Relaxed structures: Cu3TaS3Te

In Cu3TaS3Te, every Cu atom was replaced by Li, Ag or Au. Each began in the structure of Cu3TaS3Te, and the atoms and the lattice relaxed within its symmetry.

Cu3TaS3Te (R3m), relaxed in PBEsol (VASP):
{"group": "R3m", "cell": {"a": 7.985, "c": 9.231}, "sites": [["Cu", "9b", 0.1705, 0.3411, 0.6667], ["S", "9b", 0.021, 0.5105, 0.5828], ["Ta", "3a", 0, 0, 0.8291], ["Te", "3a", 0, 0, 0.5435]]}

Cu3TaS3Te (R3m), relaxed in LDA (GPAW):
{"group": "R3m", "cell": {"a": 7.877, "c": 9.112}, "sites": [["Cu", "9b", 0.1702, 0.3404, 0.6664], ["S", "9b", 0.0186, 0.5093, 0.5834], ["Ta", "3a", 0, 0, 0.8292], ["Te", "3a", 0, 0, 0.5422]]}

Li3TaS3Te (R3m), relaxed in HSE06 (VASP):
{"group": "R3m", "cell": {"a": 9.069, "c": 10.032}, "sites": [["Li", "9b", 0.1719, 0.3438, 0.6671], ["S", "9b", 0.0637, 0.5319, 0.5742], ["Ta", "3a", 0, 0, 0.8286], ["Te", "3a", 0, 0, 0.5683]]}

Ag3TaS3Te (R3m), relaxed in HSE06 (VASP):
{"group": "R3m", "cell": {"a": 9.03, "c": 10.183}, "sites": [["Ag", "9b", 0.0029, 0.5015, 0.3304], ["S", "9b", 0.0569, 0.5285, 0.5768], ["Ta", "3a", 0, 0, 0.8328], ["Te", "3a", 0, 0, 0.5666]]}

Au3TaS3Te (R3m), relaxed in LDA (GPAW):
{"group": "R3m", "cell": {"a": 8.518, "c": 9.655}, "sites": [["Au", "9b", 0.0073, 0.5037, 0.3295], ["S", "9b", 0.0368, 0.5184, 0.5835], ["Ta", "3a", 0, 0, 0.8345], ["Te", "3a", 0, 0, 0.5475]]}

Au3TaS3Te (R3m), relaxed in HSE06 (VASP):
{"group": "R3m", "cell": {"a": 8.732, "c": 9.969}, "sites": [["Au", "9b", 0.0074, 0.5037, 0.3307], ["S", "9b", 0.045, 0.5225, 0.5797], ["Ta", "3a", 0, 0, 0.8333], ["Te", "3a", 0, 0, 0.5565]]}
